Relaxed point defects in GaAlSb2 (R3m)

Each is one defect in a periodic cell, named by the atoms that it adds and removes. Nearby atoms may have rearranged, and its site needn't be the most stable one. Unless it was free, the lattice is the bulk crystal's, which may come from another functional.

One Sb vacancy (Al12Ga12Sb23, charge -3), loosely relaxed in r2SCAN:
47
Lattice="-8.7081 2.5138 -7.1055 -2.177 -8.7983 -7.1055 -10.8851 1.2569 7.1055" pbc="T T T"
Sb -10.852 -6.264 -11.823
Al -10.84 -3.814 -10.73
Sb -4.396 -7.557 -8.077
Sb -8.744 -0.028 -8.079
Sb -10.867 -3.829 -7.987
Sb -6.573 -3.794 -7.966
Sb -15.193 -3.819 -7.938
Ga -17.692 -4.821 -7.481
Ga -10.875 -1.29 -7.126
Ga -13.004 -5.065 -6.949
Ga -8.726 -5.038 -6.894
Sb -17.476 -4.994 -4.675
Sb -19.593 -1.327 -4.671
Sb -4.33 -5.033 -4.484
Sb -15.257 -1.269 -4.464
Sb -6.527 -1.236 -4.483
Sb -13.085 2.528 -4.453
Sb -10.883 -1.28 -4.448
Sb -12.848 -5.181 -4.205
Sb -8.87 -5.126 -4.144
Al -15.268 -6.203 -3.671
Al -10.835 1.289 -3.661
Al -13.096 -2.582 -3.581
Al -17.469 -2.545 -3.597
Al -4.329 -2.498 -3.601
Al -15.317 1.261 -3.586
Al -6.547 1.316 -3.628
Al -6.515 -6.241 -3.523
Al -8.665 -2.527 -3.523
Al -10.906 -6.3 -1.83
Sb -13.015 -2.526 -0.908
Sb -4.354 -2.517 -0.901
Sb -15.231 1.301 -0.913
Sb -10.861 1.273 -0.915
Sb -6.576 1.3 -0.884
Sb -8.727 -2.457 -0.835
Ga -12.834 -7.41 -0.468
Ga -10.845 -4.12 -0.371
Ga -15.212 -3.779 -0.07
Ga -17.413 0.028 -0.069
Ga -13.078 -0.007 -0.065
Ga -6.553 -3.784 -0.032
Ga -4.379 0.023 -0.025
Ga -8.715 0.062 0.149
Sb -13.033 0.018 2.607
Sb -8.734 0.261 2.893
Al -10.83 -1.321 3.433

One Sb vacancy (Al12Ga12Sb23, charge +1), relaxed in r2SCAN:
47
Lattice="-8.7081 2.5138 -7.1055 -2.177 -8.7983 -7.1055 -10.8851 1.2569 7.1055" pbc="T T T"
Sb -10.798 -6.229 -11.873
Al -10.954 -3.851 -10.687
Sb -4.272 -7.582 -8.031
Sb -15.176 -3.752 -7.979
Sb -10.873 -3.748 -7.985
Sb -8.699 0.097 -8.027
Sb -6.603 -3.815 -7.925
Ga -12.993 -5.059 -7.059
Ga -4.404 -5.082 -7.119
Ga -6.605 -1.276 -7.119
Ga -10.868 -1.205 -7.116
Ga -17.05 -5.279 -6.963
Ga -8.794 -5.076 -6.979
Ga -15.23 -1.261 -7.044
Sb -4.4 -5.041 -4.457
Sb -6.565 -1.292 -4.46
Sb -10.879 -1.243 -4.458
Sb -13.049 2.511 -4.461
Sb -13.058 -5.073 -4.377
Sb -17.502 -5.036 -4.412
Sb -19.644 -1.319 -4.412
Sb -15.264 -1.272 -4.4
Sb -8.917 -5.148 -4.229
Al -10.783 1.317 -3.709
Al -15.283 -6.284 -3.584
Al -6.591 -6.285 -3.567
Al -8.737 -2.564 -3.565
Al -13.051 -2.525 -3.595
Al -4.368 -2.522 -3.594
Al -6.641 1.237 -3.584
Al -15.244 1.27 -3.596
Al -17.445 -2.527 -3.511
Al -11.131 -6.426 -3.054
Sb -10.834 1.286 -0.971
Sb -13.146 -2.5 -0.925
Sb -8.656 -2.482 -0.871
Sb -4.363 -2.522 -0.902
Sb -15.27 1.17 -0.926
Sb -6.512 1.258 -0.883
Ga -12.587 -7.261 -0.557
Ga -13.021 0.022 -0.041
Ga -4.309 -0.012 -0.013
Ga -8.701 0.065 0.043
Ga -10.915 -3.342 0.139
Sb -13.068 -0.004 2.613
Sb -8.745 0.026 2.727
Al -10.907 -1.289 3.528

One Sb vacancy (Al12Ga12Sb23, charge -1), loosely relaxed in r2SCAN:
47
Lattice="-8.7081 2.5138 -7.1055 -2.177 -8.7983 -7.1055 -10.8851 1.2569 7.1055" pbc="T T T"
Sb -10.812 -6.234 -11.567
Al -10.846 -3.726 -10.657
Sb -4.233 -7.522 -8.026
Sb -6.612 -3.814 -7.992
Sb -8.629 0.137 -8.012
Sb -15.36 -3.837 -7.932
Sb -10.896 -3.691 -7.946
Ga -18.062 -4.891 -7.571
Ga -10.847 -1.157 -7.071
Ga -8.793 -5.078 -7.044
Ga -13.082 -4.999 -7.007
Sb -17.476 -5.004 -4.687
Sb -19.606 -1.307 -4.657
Sb -4.342 -5.022 -4.466
Sb -15.265 -1.284 -4.466
Sb -6.526 -1.252 -4.463
Sb -10.872 -1.237 -4.411
Sb -13.044 2.517 -4.412
Sb -12.904 -5.084 -4.27
Sb -8.741 -5.052 -4.309
Al -15.261 -6.216 -3.633
Al -17.49 -2.558 -3.617
Al -4.333 -2.5 -3.587
Al -10.84 1.288 -3.559
Al -6.477 1.271 -3.566
Al -6.497 -6.271 -3.507
Al -13.093 -2.514 -3.542
Al -8.686 -2.5 -3.508
Al -15.25 1.213 -3.545
Al -10.738 -6.237 -2.862
Sb -13.043 -2.506 -0.875
Sb -4.358 -2.515 -0.89
Sb -6.479 1.207 -0.852
Sb -15.221 1.259 -0.877
Sb -10.823 1.295 -0.852
Sb -8.832 -2.621 -0.83
Ga -11.111 -4.434 -0.419
Ga -12.669 -7.272 -0.075
Ga -15.258 -3.737 -0.056
Ga -17.407 -0.024 -0.053
Ga -6.598 -3.818 -0.023
Ga -13.048 0.005 -0.018
Ga -4.266 -0.014 0.031
Ga -8.702 -0.056 0.078
Sb -13.025 0.026 2.647
Sb -8.673 0.141 2.813
Al -10.841 -1.296 3.489

One Sb vacancy (Al12Ga12Sb23, charge -2, atomic moments summing to 0.5 μB), relaxed in r2SCAN:
47
Lattice="-8.7081 2.5138 -7.1055 -2.177 -8.7983 -7.1055 -10.8851 1.2569 7.1055" pbc="T T T"
Sb -10.835 -6.252 -11.786
Al -10.85 -3.793 -10.718
Sb -4.356 -7.539 -8.074
Sb -8.704 0 -8.074
Sb -10.868 -3.787 -7.978
Sb -6.592 -3.809 -7.974
Sb -15.211 -3.816 -7.934
Ga -17.746 -4.863 -7.518
Ga -10.871 -1.252 -7.108
Ga -13.008 -5.052 -6.943
Ga -8.752 -5.056 -6.917
Sb -17.483 -5.001 -4.695
Sb -19.602 -1.328 -4.691
Sb -4.346 -5.034 -4.478
Sb -15.27 -1.276 -4.462
Sb -6.529 -1.249 -4.479
Sb -10.882 -1.266 -4.437
Sb -13.068 2.52 -4.441
Sb -12.855 -5.155 -4.196
Sb -8.867 -5.123 -4.153
Al -15.274 -6.206 -3.668
Al -17.488 -2.558 -3.609
Al -13.103 -2.558 -3.578
Al -4.336 -2.505 -3.599
Al -15.297 1.243 -3.581
Al -10.826 1.292 -3.635
Al -6.537 1.298 -3.618
Al -6.523 -6.26 -3.515
Al -8.682 -2.522 -3.516
Al -10.854 -6.27 -2.073
Sb -13.041 -2.504 -0.906
Sb -4.352 -2.515 -0.898
Sb -15.226 1.27 -0.909
Sb -10.843 1.283 -0.895
Sb -6.544 1.278 -0.878
Sb -8.735 -2.474 -0.831
Ga -12.79 -7.382 -0.395
Ga -10.91 -4.141 -0.408
Ga -15.233 -3.767 -0.064
Ga -17.41 -0.003 -0.064
Ga -6.566 -3.791 -0.027
Ga -13.064 0.004 -0.043
Ga -4.349 0.009 -0.008
Ga -8.705 0.052 0.158
Sb -13.033 0.019 2.624
Sb -8.717 0.238 2.905
Al -10.838 -1.324 3.439

One Ga vacancy (Al12Ga11Sb24, charge -3), relaxed in r2SCAN:
47
Lattice="-8.7081 2.5138 -7.1055 -2.177 -8.7983 -7.1055 -10.8851 1.2569 7.1055" pbc="T T T"
Sb -10.885 -6.286 -11.764
Al -10.871 -3.885 -10.663
Sb -15.227 -3.794 -7.987
Sb -10.871 -3.739 -7.98
Sb -6.494 -3.748 -7.981
Sb -4.076 -7.77 -7.91
Sb -8.767 0.35 -7.911
Ga -4.367 -5.202 -7.192
Ga -17.492 -4.949 -7.15
Ga -10.788 -1.191 -7.16
Ga -6.687 -1.18 -7.188
Ga -13.029 -5.023 -7.079
Ga -8.68 -5.012 -7.13
Sb -4.319 -5.056 -4.486
Sb -17.425 -5.043 -4.458
Sb -8.699 -5.022 -4.453
Sb -19.611 -1.259 -4.46
Sb -10.886 -1.218 -4.459
Sb -6.539 -1.212 -4.483
Sb -13.026 2.494 -4.459
Sb -13.061 -5.057 -4.414
Sb -15.237 -1.257 -4.449
Al -6.502 -6.289 -3.57
Al -17.434 -2.524 -3.554
Al -8.7 -2.487 -3.569
Al -4.379 -2.528 -3.585
Al -6.621 1.326 -3.556
Al -15.272 -6.29 -3.451
Al -13.041 -2.519 -3.548
Al -15.23 1.276 -3.548
Al -10.777 1.318 -3.539
Al -10.849 -6.266 -3.441
Sb -13.064 -2.561 -0.867
Sb -8.721 -2.498 -0.88
Sb -4.351 -2.513 -0.893
Sb -10.903 1.244 -0.856
Sb -15.279 1.276 -0.867
Sb -6.495 1.251 -0.872
Sb -11.097 -6.414 -0.8
Ga -4.245 0.05 -0.056
Ga -10.856 -3.884 -0.046
Ga -6.525 -3.77 -0.024
Ga -13.104 -0.028 0.001
Ga -8.685 0.02 0.027
Sb -13.066 -0.004 2.662
Sb -8.731 0.012 2.692
Al -10.906 -1.286 3.653

One Al vacancy (Al11Ga12Sb24, charge -3), relaxed in r2SCAN:
47
Lattice="-8.7081 2.5138 -7.1055 -2.177 -8.7983 -7.1055 -10.8851 1.2569 7.1055" pbc="T T T"
Sb -10.9 -6.298 -11.545
Al -10.865 -3.777 -10.633
Sb -4.331 -7.569 -8.007
Sb -15.249 -3.793 -8.007
Sb -10.893 -3.815 -7.956
Sb -6.524 -3.772 -7.987
Sb -8.716 0.024 -8.011
Ga -17.519 -4.941 -7.123
Ga -10.866 -1.278 -7.097
Ga -13.101 -5.037 -6.979
Ga -8.679 -5.016 -6.973
Sb -6.536 -1.243 -4.452
Sb -12.802 -5.228 -4.355
Sb -8.919 -5.153 -4.35
Sb -17.399 -5.032 -4.443
Sb -4.341 -5.043 -4.448
Sb -10.887 -1.301 -4.427
Sb -19.587 -1.248 -4.445
Sb -15.208 -1.242 -4.441
Sb -13.098 2.531 -4.429
Al -15.146 -6.226 -3.611
Al -6.607 -6.206 -3.6
Al -13.08 -2.674 -3.626
Al -8.676 -2.623 -3.602
Al -17.396 -2.505 -3.566
Al -4.342 -2.509 -3.568
Al -10.92 1.234 -3.556
Al -15.381 1.317 -3.626
Al -6.521 1.271 -3.528
Sb -10.892 -6.294 -1.185
Sb -13.023 -2.545 -0.917
Sb -8.728 -2.521 -0.904
Sb -4.354 -2.519 -0.877
Sb -15.241 1.303 -0.917
Sb -10.882 1.251 -0.878
Sb -6.568 1.265 -0.851
Ga -12.947 -7.482 -0.015
Ga -10.861 -3.909 -0.02
Ga -15.207 -3.781 -0.022
Ga -6.553 -3.789 -0.004
Ga -17.402 0.027 -0.026
Ga -13.078 -0.013 -0.03
Ga -4.36 0.02 0.007
Ga -8.728 -0.041 0.124
Sb -13.047 0.005 2.651
Sb -8.747 0.315 2.747
Al -10.785 -1.213 3.491

One interstitial Sb atom (Al12Ga12Sb25, charge +1), relaxed in r2SCAN:
49
Lattice="-8.7081 2.5138 -7.1055 -2.177 -8.7983 -7.1055 -10.8851 1.2569 7.1055" pbc="T T T"
Sb -10.891 -6.253 -11.558
Al -10.879 -3.739 -10.688
Sb -4.341 -7.427 -7.969
Sb -11.117 -3.683 -8.031
Sb -8.691 0.019 -7.984
Sb -15.241 -3.692 -7.863
Ga -9.44 -5.578 -7.648
Ga -13.156 -5.03 -7.016
Ga -17.421 -4.911 -7.027
Ga -15.106 -1.172 -7.034
Ga -10.808 -1.213 -7.048
Sb -7.223 -5.38 -6.475
Sb -6.459 -1.257 -4.481
Sb -17.424 -4.986 -4.37
Sb -13.047 -4.974 -4.388
Sb -4.298 -4.943 -4.435
Sb -19.566 -1.243 -4.402
Sb -15.17 -1.186 -4.39
Sb -10.844 -1.185 -4.412
Sb -13.053 2.62 -4.389
Sb -8.684 -4.903 -4.102
Al -17.367 -2.461 -3.555
Al -6.551 1.236 -3.649
Al -10.908 -6.283 -3.55
Al -15.225 -6.232 -3.528
Al -12.993 -2.459 -3.519
Al -4.279 -2.452 -3.507
Al -8.658 -2.342 -3.465
Al -15.198 1.326 -3.514
Al -10.888 1.327 -3.532
Al -6.454 -6.201 -3.411
Sb -6.746 0.729 -1.048
Sb -10.932 -6.334 -0.872
Sb -12.812 -2.438 -0.865
Sb -16.952 -2.155 -0.945
Sb -10.906 1.297 -0.855
Sb -15.153 1.417 -0.851
Sb -8.672 -2.642 -0.812
Sb -4.27 -2.428 -0.832
Ga -14.936 -3.645 0.002
Ga -0.052 0.009 0.004
Ga -13.051 0.061 0.033
Ga -17.324 0.24 0.02
Ga -10.811 -3.879 0.052
Ga -8.936 -0.206 0.084
Ga -4.35 0.147 0.058
Sb -8.691 0.007 2.694
Sb -13.021 0.063 2.679
Al -10.873 -1.231 3.564

One interstitial Sb atom (Al12Ga12Sb25, charge -1), loosely relaxed in r2SCAN:
49
Lattice="-8.7081 2.5138 -7.1055 -2.177 -8.7983 -7.1055 -10.8851 1.2569 7.1055" pbc="T T T"
Sb -10.752 -6.209 -11.594
Al -10.879 -3.738 -10.597
Sb -4.335 -7.488 -7.941
Sb -15.255 -3.817 -7.921
Sb -10.881 -3.753 -7.933
Sb -6.552 -3.789 -7.893
Sb -8.649 -0.014 -7.935
Ga -17.423 -5.056 -7.051
Ga -13.037 -5.035 -7.059
Ga -10.892 -1.23 -7.077
Ga -8.716 -5.031 -7.04
Ga -4.369 -5.029 -7
Ga -6.534 -1.279 -7.001
Ga -15.399 -1.354 -6.91
Sb -17.395 -5.073 -4.394
Sb -4.42 -5.124 -4.361
Sb -8.714 -5.03 -4.392
Sb -13.024 -4.937 -4.392
Sb -6.637 -1.268 -4.361
Sb -19.623 -1.21 -4.394
Sb -10.903 -1.207 -4.421
Sb -13.032 2.47 -4.421
Sb -15.327 -1.309 -4.287
Al -10.737 1.344 -3.693
Al -6.589 -6.36 -3.494
Al -15.203 -6.314 -3.536
Al -10.875 -6.278 -3.54
Al -13.049 -2.461 -3.533
Al -8.796 -2.524 -3.496
Al -15.196 1.241 -3.535
Al -6.5 1.243 -3.492
Al -17.499 -2.559 -3.45
Al -4.75 -2.75 -3.325
Sb -2.582 -1.484 -2.973
Sb -10.761 1.323 -1.068
Sb -10.854 -6.267 -0.871
Sb -13.098 -2.57 -0.872
Sb -15.304 1.25 -0.873
Sb -8.75 -2.507 -0.818
Sb -6.511 1.252 -0.827
Sb -4.535 -2.624 -0.635
Ga -13.047 0.006 -0.394
Ga -13.016 -7.515 -0.02
Ga -8.696 0.022 0.047
Ga -4.333 -0.024 0.027
Ga -10.908 -3.761 0.055
Sb -12.051 0.594 1.862
Sb -8.621 -0.014 2.715
Al -10.908 -1.204 3.577

One interstitial Sb atom (Al12Ga12Sb25, charge -3), loosely relaxed in r2SCAN:
49
Lattice="-8.7081 2.5138 -7.1055 -2.177 -8.7983 -7.1055 -10.8851 1.2569 7.1055" pbc="T T T"
Sb -10.868 -6.287 -11.599
Al -10.936 -3.775 -10.694
Sb -8.634 0.029 -8.096
Sb -4.295 -7.426 -8.036
Sb -15.276 -3.949 -8.03
Sb -10.963 -3.762 -8.025
Sb -6.677 -3.752 -7.935
Ga -17.424 -5.248 -7.237
Ga -10.778 -1.234 -7.181
Ga -13.064 -5.069 -7.131
Ga -8.8 -4.986 -7.082
Ga -4.482 -4.919 -7.115
Ga -16.141 -1.884 -6.671
Sb -6.498 -1.198 -4.578
Sb -17.393 -5.003 -4.538
Sb -13.027 -5.016 -4.473
Sb -10.788 -1.301 -4.544
Sb -12.994 2.513 -4.533
Sb -8.727 -5.007 -4.424
Sb -4.393 -4.979 -4.446
Sb -19.609 -1.299 -4.398
Sb -15.166 -1.372 -4.312
Al -4.262 -2.397 -3.679
Al -15.168 1.211 -3.68
Al -15.217 -6.254 -3.612
Al -10.875 -6.349 -3.605
Al -6.544 -6.293 -3.577
Al -10.84 1.215 -3.59
Al -6.471 1.292 -3.598
Al -17.427 -2.514 -3.471
Al -12.943 -2.534 -3.439
Al -8.593 -2.523 -3.421
Sb -10.12 -2.25 -1.193
Sb -6.957 -2.375 -1.125
Sb -4.077 -2.368 -1.038
Sb -15.13 1.107 -1.022
Sb -10.874 -6.413 -0.93
Sb -10.728 1.247 -0.914
Sb -6.453 1.346 -0.915
Sb -13.076 -2.667 -0.781
Ga -8.497 -0.252 -0.151
Ga -12.924 -0.082 -0.177
Ga -17.335 0.06 -0.111
Ga -4.223 0.087 -0.095
Ga -9.847 -4.311 0.328
Sb -8.631 -0.065 2.523
Sb -12.983 0.06 2.49
Al -10.851 -1.249 3.432
Ga -10.895 1.258 7.063

One interstitial Sb atom (Al12Ga12Sb25, charge +2, atomic moments summing to 0.5 μB), relaxed in r2SCAN:
49
Lattice="-8.7081 2.5138 -7.1055 -2.177 -8.7983 -7.1055 -10.8851 1.2569 7.1055" pbc="T T T"
Sb -10.953 -6.252 -11.496
Al -10.895 -3.725 -10.633
Sb -4.525 -7.457 -8.049
Sb -6.553 -3.951 -8.043
Sb -10.86 -3.772 -7.97
Sb -15.069 -3.669 -8.045
Sb -8.751 -0.021 -7.963
Ga -17.203 -4.922 -7.269
Ga -2.383 -8.677 -7.153
Ga -6.515 -1.474 -7.172
Ga -8.74 -5.058 -7.059
Ga -12.997 -5.037 -7.08
Ga -10.922 -1.273 -7.057
Sb -4.357 -5.016 -4.464
Sb -17.397 -5.01 -4.445
Sb -13.08 -5.018 -4.443
Sb -8.71 -5.015 -4.425
Sb -15.247 -1.271 -4.444
Sb -10.917 -1.264 -4.422
Sb -6.541 -1.304 -4.406
Sb -19.617 -1.232 -4.426
Sb -13.062 2.52 -4.425
Al -15.223 -6.318 -3.593
Al -10.898 -6.287 -3.608
Al -6.522 -6.27 -3.601
Al -17.445 -2.475 -3.588
Al -15.248 1.251 -3.609
Al -13.079 -2.518 -3.545
Al -8.762 -2.521 -3.534
Al -4.328 -2.524 -3.529
Al -10.935 1.229 -3.524
Al -6.579 1.249 -3.351
Sb -10.905 -6.211 -0.92
Sb -13.053 -2.513 -0.885
Sb -8.702 -2.531 -0.873
Sb -4.347 -2.483 -0.866
Sb -15.17 1.197 -0.927
Sb -10.896 1.272 -0.864
Sb -6.605 1.21 -0.741
Ga -15.197 -3.741 0.013
Ga -10.874 -3.724 0.04
Ga -6.509 -3.707 0.025
Ga -13.007 -0.021 0.04
Ga -8.791 -0.049 0.041
Ga -4.389 -0.007 0.048
Sb -17.327 2.584 0.893
Sb -13.057 -0.022 2.68
Sb -8.729 -0.009 2.682
Al -10.88 -1.247 3.576

One interstitial Sb atom (Al12Ga12Sb25, charge -2, atomic moments summing to 0.5 μB), loosely relaxed in r2SCAN:
49
Lattice="-8.7081 2.5138 -7.1055 -2.177 -8.7983 -7.1055 -10.8851 1.2569 7.1055" pbc="T T T"
Sb -10.863 -6.299 -11.61
Al -10.927 -3.795 -10.697
Sb -8.67 0.006 -8.106
Sb -8.571 -7.438 -8.024
Sb -4.264 -7.442 -8.046
Sb -15.254 -3.961 -8.029
Sb -10.936 -3.782 -8.029
Sb -6.642 -3.77 -7.924
Ga -17.421 -5.236 -7.226
Ga -10.823 -1.251 -7.193
Ga -13.04 -5.09 -7.123
Ga -8.779 -4.974 -7.055
Ga -4.439 -4.953 -7.108
Ga -16.157 -1.896 -6.666
Sb -10.831 -1.309 -4.562
Sb -6.508 -1.199 -4.584
Sb -17.388 -5 -4.535
Sb -13.029 -5.034 -4.478
Sb -12.992 2.52 -4.52
Sb -8.718 -5.001 -4.405
Sb -4.372 -4.985 -4.442
Sb -19.605 -1.308 -4.378
Sb -15.195 -1.348 -4.315
Al -4.274 -2.401 -3.68
Al -15.166 1.225 -3.66
Al -15.219 -6.266 -3.62
Al -10.872 -6.339 -3.599
Al -6.529 -6.286 -3.575
Al -10.838 1.204 -3.618
Al -6.468 1.29 -3.608
Al -17.425 -2.523 -3.454
Al -12.99 -2.541 -3.489
Al -8.632 -2.485 -3.461
Sb -7.018 -2.419 -1.165
Sb -10.128 -2.167 -1.15
Sb -4.121 -2.333 -1.028
Sb -15.15 1.114 -1.005
Sb -10.862 -6.406 -0.933
Sb -10.728 1.219 -0.937
Sb -13.061 -2.654 -0.831
Ga -12.938 -0.085 -0.163
Ga -8.436 -0.171 -0.119
Ga -17.363 0.045 -0.117
Ga -4.187 0.11 -0.07
Ga -9.88 -4.302 0.349
Sb -8.629 -0.055 2.546
Sb -12.988 0.049 2.496
Al -10.855 -1.255 3.425
Ga -10.873 1.24 7.052

Sb in place of one Al atom (Al23Ga24Sb49, charge +2), relaxed in r2SCAN:
96
Lattice="13.0621 7.5414 0 13.0621 -7.5414 0 -4.354 5.0276 -14.2109" pbc="T T T"
Ga 6.607 1.218 -14.189
Ga 10.904 1.251 -14.197
Ga 15.244 1.276 -14.193
Ga -4.335 5.019 -14.2
Ga -0.005 5.037 -14.19
Ga 8.728 5.039 -14.189
Ga 13.055 5.018 -14.194
Ga 17.422 5.012 -14.189
Ga 4.359 5.112 -14.19
Ga 6.539 8.816 -14.198
Ga 10.878 8.789 -14.199
Ga 15.173 8.754 -14.19
Sb 8.708 -2.512 -11.55
Sb 2.18 1.26 -11.539
Sb 6.529 1.266 -11.536
Sb 10.89 1.267 -11.549
Sb 15.236 1.261 -11.545
Sb 0.003 5.034 -11.544
Sb 4.356 5.031 -11.54
Sb 8.713 5.034 -11.543
Sb 13.066 5.031 -11.546
Sb 17.416 5.027 -11.543
Sb 6.532 8.799 -11.549
Sb 10.887 8.8 -11.55
Al 4.358 -0.005 -10.67
Al 8.721 0.002 -10.683
Al 13.063 0.006 -10.668
Al -2.173 3.773 -10.683
Al 2.178 3.776 -10.667
Al 6.541 3.783 -10.668
Al 10.892 3.778 -10.666
Al 15.24 3.772 -10.664
Al 19.598 3.77 -10.679
Al 8.713 7.549 -10.67
Al 13.06 7.541 -10.668
Al 4.355 7.554 -10.668
Sb 10.908 -3.782 -8.005
Sb 4.342 0.011 -7.989
Sb 8.71 0.031 -8.003
Sb 13.075 0.01 -7.989
Sb 17.414 -0.001 -7.993
Sb 2.184 3.773 -7.993
Sb 6.529 3.782 -7.994
Sb 10.891 3.781 -7.992
Sb 15.238 3.774 -7.991
Sb 19.577 3.763 -8.001
Sb 8.711 7.531 -7.991
Sb 13.069 7.542 -7.994
Ga 6.548 -1.257 -7.194
Ga 10.884 -1.261 -7.194
Ga 21.78 2.524 -7.192
Ga 15.249 -1.262 -7.114
Ga 0.026 2.505 -7.117
Ga 4.366 2.524 -7.113
Ga 8.716 2.543 -7.118
Ga 13.067 2.523 -7.112
Ga 17.408 2.506 -7.116
Ga 6.532 6.292 -7.114
Ga 10.902 6.29 -7.114
Ga 15.244 6.279 -7.111
Sb 13.084 -5.033 -4.461
Sb 15.243 -1.25 -4.459
Sb 19.596 -1.258 -4.459
Sb 6.387 -1.165 -4.514
Sb 11.023 -1.179 -4.512
Sb 21.779 2.357 -4.512
Sb 4.346 2.521 -4.459
Sb 8.71 2.537 -4.462
Sb 13.069 2.516 -4.457
Sb 17.404 2.509 -4.46
Sb 10.883 6.285 -4.459
Sb 15.234 6.29 -4.456
Al 13.122 -2.556 -3.521
Sb 8.704 -2.509 -3.548
Al 17.422 -2.51 -3.546
Al 19.536 1.235 -3.524
Al 24.024 1.234 -3.52
Al 2.193 1.251 -3.545
Al 6.543 1.336 -3.522
Al 10.878 1.328 -3.522
Al 15.235 1.253 -3.547
Al 8.712 5.044 -3.546
Al 13.065 5.029 -3.549
Al 17.364 4.99 -3.523
Sb 13.08 -2.5 -0.861
Sb 17.415 -2.513 -0.874
Sb 19.594 1.234 -0.863
Sb 23.947 1.239 -0.86
Sb 2.175 1.26 -0.876
Sb 6.514 1.273 -0.862
Sb 10.904 1.269 -0.862
Sb 15.244 1.259 -0.878
Sb 8.708 5.026 -0.876
Sb 13.064 5.028 -0.878
Sb 17.399 5.04 -0.861
Sb 8.707 -2.513 -0.692

Sb in place of one Ga atom (Al24Ga23Sb49, charge +2), relaxed in r2SCAN:
96
Lattice="13.0621 7.5414 0 13.0621 -7.5414 0 -4.354 5.0276 -14.2109" pbc="T T T"
Ga 2.195 1.254 -14.19
Ga 6.541 1.344 -14.169
Ga 10.887 1.343 -14.173
Ga 15.241 1.255 -14.192
Ga 0.078 4.984 -14.172
Ga 4.363 5.03 -14.192
Ga 8.714 5.041 -14.192
Ga 13.069 5.029 -14.195
Ga 17.353 4.988 -14.174
Ga 6.467 8.765 -14.173
Ga 10.971 8.765 -14.171
Sb 2.173 1.262 -11.545
Sb 6.514 1.273 -11.532
Sb 10.9 1.271 -11.536
Sb 15.243 1.264 -11.547
Sb 0.016 5.042 -11.535
Sb 4.351 5.03 -11.547
Sb 8.706 5.028 -11.546
Sb 13.061 5.03 -11.548
Sb 17.4 5.041 -11.537
Sb 6.53 8.782 -11.535
Sb 10.887 8.781 -11.534
Sb 8.711 -2.511 -11.384
Al 13.077 0.014 -10.652
Al 2.192 3.767 -10.651
Al 6.53 3.791 -10.651
Al 10.887 3.789 -10.653
Al 15.228 3.769 -10.654
Al 4.343 7.535 -10.652
Al 13.077 7.534 -10.653
Al 4.343 0.011 -10.649
Al 8.709 0.081 -10.642
Al -2.107 3.734 -10.641
Al 19.53 3.735 -10.644
Al 8.71 7.53 -10.649
Sb 10.879 -3.762 -7.971
Sb 4.353 0.002 -7.981
Sb 8.708 -0.001 -7.975
Sb 13.067 0.004 -7.985
Sb 17.418 0 -7.983
Sb 2.179 3.777 -7.982
Sb 6.527 3.772 -7.984
Sb 10.885 3.772 -7.983
Sb 15.241 3.77 -7.984
Sb 19.597 3.775 -7.976
Sb 8.706 7.536 -7.98
Sb 13.062 7.543 -7.983
Ga 6.532 -1.252 -7.108
Ga 15.248 -1.253 -7.108
Ga 10.9 -1.245 -7.107
Ga 0.012 2.514 -7.12
Ga 4.358 2.515 -7.111
Ga 8.712 2.524 -7.11
Ga 13.068 2.517 -7.115
Ga 17.419 2.508 -7.11
Ga 21.776 2.504 -7.113
Ga 6.534 6.282 -7.106
Ga 10.893 6.285 -7.116
Ga 15.244 6.282 -7.12
Sb 13.062 -5.005 -4.458
Sb 6.536 -1.253 -4.453
Sb 15.243 -1.251 -4.453
Sb 19.591 -1.253 -4.451
Sb 10.882 -1.249 -4.452
Sb 8.708 2.513 -4.454
Sb 13.065 2.507 -4.453
Sb 17.419 2.512 -4.454
Sb 21.76 2.523 -4.452
Sb 10.871 6.279 -4.455
Sb 15.257 6.277 -4.46
Sb 4.365 2.523 -4.449
Al 8.715 -2.506 -3.566
Al 13.066 -2.492 -3.571
Al 17.417 -2.505 -3.565
Al 2.176 1.256 -3.635
Al 6.538 1.256 -3.567
Al 10.884 1.264 -3.566
Al 15.248 1.26 -3.567
Al 19.593 1.254 -3.565
Al 23.954 1.259 -3.634
Al 8.697 5.022 -3.571
Al 13.068 5.036 -3.633
Al 17.435 5.021 -3.574
Sb 8.695 -2.504 -0.888
Sb 13.062 -2.491 -0.894
Sb 17.43 -2.505 -0.888
Sb 10.885 1.247 -0.889
Sb 15.237 1.248 -0.889
Sb 2.336 1.348 -0.934
Sb 6.544 1.268 -0.89
Sb 19.579 1.269 -0.888
Sb 23.78 1.359 -0.936
Sb 13.069 4.844 -0.934
Sb 8.695 5.022 -0.893
Sb 17.439 5.021 -0.896
Sb -0.001 0.004 -0.021
